Relaxed structures from a DFT study of perovskite SrTiO3; (001) film clamped to the lattice of SrRuO3

They can include metastable forms, forms that only their symmetry keeps from distorting, and reference structures, such as a clean host or a free molecule. Many lattices were held, and may come from another functional. Learned potentials proposed many of the starting structures, and made any amorphous part.

A crystal, started in the perovskite structure (12 O, 4 Sr and 4 Ti atoms), relaxed in PBEsol while clamped as a (001) film:
20
Lattice="3.9027 0.0028 3.8831 -3.8974 0.0028 3.8831 0 -7.8002 0" pbc="T T T"
Sr 0.01 -3.907 0.078
Sr 0.012 -0.009 0.078
O 0.06 -1.974 1.864
Ti -1.948 -5.867 2.025
Ti 1.953 -5.867 2.025
Ti -1.947 -1.967 2.025
Ti 1.952 -1.967 2.025
O -1.826 -7.759 2.103
O 0.061 -5.746 2.105
O 2.074 -3.859 2.103
O 2.135 -5.922 3.928
O -2.005 -5.687 3.928
O -1.765 -2.022 3.928
O 1.895 -1.787 3.928
Sr 0.015 -3.906 3.961
Sr 0.013 -0.004 3.961
O -1.951 -7.757 5.75
O 0.063 -5.871 5.747
O 1.949 -3.857 5.75
O 0.063 -1.843 5.988

A crystal, started in the perovskite structure (12 O, 4 Sr and 4 Ti atoms), relaxed in r2SCAN+rVV10 while clamped as a (001) film:
20
Lattice="3.9096 -0.0001 3.8849 -3.9097 -0.0001 3.8849 0 -7.8193 0" pbc="T T T"
Sr 0.018 -3.912 0.063
Sr 0.018 -0.003 0.063
O -1.906 -3.872 1.901
O 0.057 -1.925 1.904
Ti -1.95 -5.879 2.007
Ti 1.96 -5.88 2.007
Ti -1.949 -1.97 2.007
Ti 1.96 -1.97 2.007
O -1.895 -7.781 2.094
O 0.057 -5.823 2.09
O 2.015 -3.872 2.094
O 2.106 -5.922 3.94
O -1.99 -5.729 3.94
Sr 0.018 -3.912 3.948
O -1.804 -2.012 3.94
O 1.92 -1.819 3.94
Sr 0.018 -0.002 3.947
O -1.906 -7.781 5.786
O 0.057 -5.835 5.789
O 0.057 -1.914 5.975

A crystal, started in the perovskite structure (12 O, 4 Sr and 4 Ti atoms), relaxed in LDA while clamped as a (001) film:
20
Lattice="3.8651 0.0016 3.8419 -3.8634 0.0016 3.8419 0 -7.7285 0" pbc="T T T"
Sr 0.027 -7.714 0.06
Sr 0.018 -3.851 0.059
O 0.05 -1.919 1.791
O -1.889 -3.842 1.912
O -1.869 -7.706 2.043
Ti -1.918 -5.783 1.979
Ti 1.947 -5.783 1.984
O 1.995 -3.842 2.043
Ti -1.918 -1.918 1.984
Ti 1.946 -1.919 1.979
O 0.05 -5.765 2.164
Sr 0.019 -7.713 3.901
O 2.172 -5.834 3.899
O -2.067 -5.708 3.899
Sr 0.027 -3.848 3.902
O -1.692 -1.97 3.899
O 1.797 -1.844 3.899
O 0.051 -5.782 5.633
O -1.888 -7.704 5.753
O 0.051 -1.899 6.006
